Trigonal MgAuCl3 from first principles

This crystal was modelled from MgAgCl3 (R-3; itself a constructed crystal) by replacing Ag by Au.

How was it computed?
Structure relaxed by HSE06 in the program VASP. Also run on that structure: r2SCAN+D3(BJ) (VASP). Relaxed separately: r2SCAN (VASP) and the machine-learned potential PET-OMAD-S.

Computing times, on virtual CPUs of a shared AMD EPYC server
Method | k-points | One run
HSE06 (VASP) | 3×3×3 | 8.5 min on 8 CPUs
r2SCAN (VASP) | 5×5×5 | 4.4 min on 4 CPUs
r2SCAN+D3(BJ) (VASP) | 5×5×5 | 8.1 min on 1 CPU
MGGAC (VASP) | 5×5×5 | 5.8 min on 1 CPU
B3LYP (VASP) | 3×3×3 | 5 min on 8 CPUs
PET-OMAD-S | n/a | under 1 s on 1 CPU
One run is the wall time to compute the 10-atom cell from scratch, at fixed geometry with those k-points, plus any analysis of its bands, orbitals and charges, which differs between methods. Semilocal runs correct the energies, forces and stresses of HSE06 (VASP) for a coarse k-mesh, and a single run's time leaves them out.

An atom moved by 1.0 Å as the cell relaxed, so its bonds may not be those that it was built with. A machine-learned potential finds that this structure, once disturbed, distorts and gains at least 27 meV per atom. The HSE06 k-mesh is coarse, which can put its gap about 0.05 eV off.

Where are the atoms?
The crystal is trigonal (R-3). Its primitive cell in POSCAR format:
MgAuCl3
1.0
3.2818 1.8948 6.6126
-3.2818 1.8948 6.6126
0 -3.7895 6.6126
Mg Cl Au
2 6 2
Direct
0.6663 0.6663 0.6663
0.3337 0.3337 0.3337
0.4511 0.6964 0.0725
0.5489 0.3036 0.9275
0.6964 0.0725 0.4511
0.3036 0.9275 0.5489
0.0725 0.4511 0.6964
0.9275 0.5489 0.3036
0.926 0.926 0.926
0.074 0.074 0.074

Mg has 6 Cl at 2.52 Å.

What is known of its stability?
At 0 K, PET-OMAD-S finds it unstable against strain.

What does the calculation predict?
Method | Band gap (eV) | Formation energy (eV/atom) | Volume per atom (Å³) | Harmonic-mean electron mass (m_e)
HSE06 | 3.74 | −1.196 | 24.67 | n/a
r2SCAN | 2.66 | −1.296 | 22.55 | 0.518
PET-OMAD-S | n/a | −1.094 | 24.13 | n/a
r2SCAN+D3(BJ) | 2.75 | n/a | n/a | n/a